Relaxed structures from a DFT study of a free-standing (011) film of 8 cation layers cut from polar orthorhombic (Pca21) Hf0.5Zr0.5O2; polar axis c, Hf and Zr in alternate planes, with 1 HCl taken up on each face per 37 Å² cell

They can include metastable forms, forms that only their symmetry keeps from distorting, and reference structures, such as a clean host or a free molecule. Many lattices were held, and may come from another functional. Learned potentials proposed many of the starting structures, and made any amorphous part.

A film (2 Cl, 2 H, 8 Hf, 32 O and 8 Zr atoms), relaxed in r2SCAN+rVV10:
52
Lattice="5.2481 0 0 0.0182 7.1418 0 0 0 31.6" pbc="T T F"
H 0.543 6.208 7.024
O 0.357 6.851 7.703
Cl 3.487 4.597 8.975
Hf 0.238 0.051 9.597
O 1.5 1.709 9.56
O 4.194 1.653 9.562
Zr 0.267 3.269 9.98
O 0.899 5.221 10.035
Hf 2.892 1.61 11.156
O 4.031 6.823 11.151
O 1.412 0.086 11.462
Zr 2.447 5.375 11.48
O 4.371 3.097 11.609
O 1.716 3.319 11.618
O 3.771 5.142 13.108
Zr 5.075 7.026 13.141
O 3.341 1.155 13.182
O 1.181 5.36 13.181
Hf 0.132 3.555 13.371
O 0.715 1.599 13.669
O 4.118 3.351 14.914
Zr 2.489 1.717 15.011
O 1.515 3.591 14.981
Hf 2.798 5.218 14.986
O 4.478 6.557 15.068
O 1.832 6.918 15.432
O 3.75 1.56 16.667
O 1.151 1.791 16.783
Hf 0.083 0.008 16.86
Zr 5.092 3.408 16.91
O 3.34 4.7 16.88
O 0.713 5.189 17.195
O 4.005 6.923 18.424
Hf 2.71 1.636 18.542
O 1.35 0.046 18.613
Zr 2.387 5.346 18.589
O 4.435 2.846 18.748
O 1.721 3.352 18.958
O 3.777 5.063 20.107
O 1.174 5.358 20.429
Zr 4.98 6.995 20.42
O 3.227 1.096 20.47
Hf 0.079 3.514 20.585
O 0.663 1.568 20.938
Hf 2.741 5.124 21.896
O 3.851 3.327 21.965
O 1.38 3.588 22.25
O 4.328 6.381 22.192
Zr 2.388 1.802 22.257
O 1.737 6.811 22.672
H 0.8 6.691 22.931
Cl 2.954 1.787 24.576

A film (2 Cl, 2 H, 8 Hf, 32 O and 8 Zr atoms), relaxed in r2SCAN+rVV10:
52
Lattice="5.2481 0 0 0.0182 7.1418 0 0 0 31.5" pbc="T T F"
H 0.422 6.189 6.988
O 0.332 6.849 7.671
Cl 3.465 4.592 8.905
O 4.163 1.636 9.538
O 1.466 1.696 9.52
Hf 0.208 0.031 9.567
Zr 0.231 3.258 9.928
O 0.877 5.202 9.986
Hf 2.854 1.59 11.119
O 4.007 6.802 11.12
O 1.392 0.067 11.426
Zr 2.422 5.351 11.437
O 4.289 3.145 11.545
O 1.65 3.291 11.582
O 3.317 1.15 13.146
O 3.707 5.155 13.092
O 1.12 5.336 13.107
Zr 5.045 7.006 13.135
Hf 0.074 3.554 13.293
O 0.674 1.609 13.623
O 4.035 3.341 14.84
Zr 2.444 1.732 14.96
O 1.435 3.612 14.95
Hf 2.759 5.229 14.988
O 4.482 6.494 15.058
O 1.781 6.931 15.35
O 3.763 1.476 16.575
Zr 5.092 3.45 16.734
O 1.17 1.805 16.75
O 3.329 4.726 16.864
Hf 0.142 7.127 16.858
O 0.751 5.169 17.196
Hf 2.761 1.648 18.436
O 1.456 0.014 18.529
O 4.48 2.901 18.523
O 4.04 6.892 18.489
Zr 2.399 5.252 18.694
O 1.728 3.297 19.036
O 3.888 4.874 20.198
O 3.638 1.566 20.323
Zr 4.91 6.827 20.409
Hf 5.164 3.115 20.549
O 1.257 5.487 20.557
O 0.891 1.185 20.97
O 1.383 3.335 21.946
O 3.611 6.814 21.967
Hf 2.653 4.917 22.076
Zr 2.561 1.654 22.167
O 3.914 3.247 22.233
O 1.901 5.45 23.753
H 1.969 6.182 24.375
Cl 2.194 1.347 24.512

A film (2 Cl, 2 H, 8 Hf, 32 O and 8 Zr atoms), relaxed in r2SCAN+rVV10:
52
Lattice="5.2481 0 0 0.0182 7.1418 0 0 0 31.3" pbc="T T F"
Cl 5.077 6.708 6.999
H 2.052 1.776 8.294
O 1.422 1.731 9.028
O 4.067 1.697 9.242
Hf 0.08 0.008 9.325
O 3.597 4.535 9.578
O 0.926 5.263 9.565
Zr 5.201 3.43 9.716
O 3.99 6.901 10.838
Hf 2.807 1.63 10.939
O 1.318 0.154 11.037
Zr 2.467 5.351 11.04
O 1.599 3.316 11.266
O 4.375 2.847 11.459
O 3.786 5.117 12.718
O 1.19 5.392 12.836
O 3.227 1.022 12.911
Zr 5.063 7.027 12.855
Hf 0.136 3.602 13.063
O 0.672 1.604 13.407
O 4.029 3.331 14.546
Hf 2.788 5.235 14.639
Zr 2.437 1.716 14.73
O 1.445 3.629 14.703
O 4.515 6.458 14.759
O 1.807 6.902 15.14
O 3.765 1.458 16.315
O 1.157 1.804 16.483
Zr 5.071 3.45 16.461
O 3.307 4.731 16.552
Hf 0.146 7.105 16.592
O 0.72 5.149 16.982
O 1.459 0.004 18.242
Hf 2.762 1.635 18.189
O 4.461 2.913 18.25
O 4.04 6.868 18.222
Zr 2.408 5.243 18.408
O 1.731 3.292 18.78
O 3.915 4.856 19.938
O 3.656 1.531 20.047
Zr 4.928 6.814 20.139
Hf 5.184 3.079 20.268
O 1.323 5.536 20.31
O 0.902 1.202 20.651
O 1.4 3.373 21.661
O 3.647 6.776 21.714
Hf 2.732 4.88 21.787
Zr 2.549 1.636 21.912
O 3.946 3.237 21.956
O 2.053 1.141 23.683
Cl 2.15 5.206 24.075
H 2.091 0.403 24.301

A film (2 Cl, 2 H, 8 Hf, 32 O and 8 Zr atoms), relaxed in r2SCAN+rVV10:
52
Lattice="5.2481 0 0 0.0182 7.1418 0 0 0 31.2" pbc="T T F"
Cl 0.517 7.13 7.01
H 4.463 1.618 8.121
O 4.587 2.052 8.98
O 2.262 5.024 9.091
O 1.968 1.51 9.273
O 5.037 5.065 9.272
Hf 1.123 6.715 9.328
Zr 1.062 3.349 9.513
Hf 3.513 1.53 10.724
Zr 3.638 5.086 10.691
O 2.541 6.839 10.893
O 5.078 7.091 10.896
O 2.496 3.336 11.001
O 5.048 3.231 11.099
O 4.018 1.51 12.782
O 4.116 5.154 12.763
O 1.34 1.584 12.908
O 1.39 5.127 12.866
Zr 0.345 6.934 13.032
Hf 0.348 3.372 13.096
Zr 2.824 1.558 14.439
Hf 2.877 5.143 14.399
O 1.805 3.381 14.641
O 1.832 6.9 14.581
O 4.339 3.361 14.682
O 4.391 6.899 14.706
O 0.753 1.543 16.529
O 3.433 1.538 16.473
O 3.396 5.156 16.451
O 0.672 5.158 16.565
Zr 4.947 3.327 16.725
Hf 4.919 6.947 16.753
Hf 2.216 1.57 18.125
Zr 2.163 5.15 18.062
O 1.182 3.329 18.254
O 1.157 6.953 18.291
O 3.753 3.268 18.378
O 3.683 6.961 18.399
O 2.75 5.007 20.063
O 0.059 5.118 20.13
O 2.684 1.721 20.244
O 5.21 1.484 20.309
Hf 4.255 3.325 20.439
Zr 4.151 6.867 20.47
Hf 1.476 5.128 21.621
Zr 1.408 1.355 21.854
O 0.541 3.328 21.895
O 2.755 6.819 21.891
O 0.287 6.775 22.067
O 3.152 3.823 22.178
H 3.289 3.414 23.048
Cl 2.022 1.774 24.19
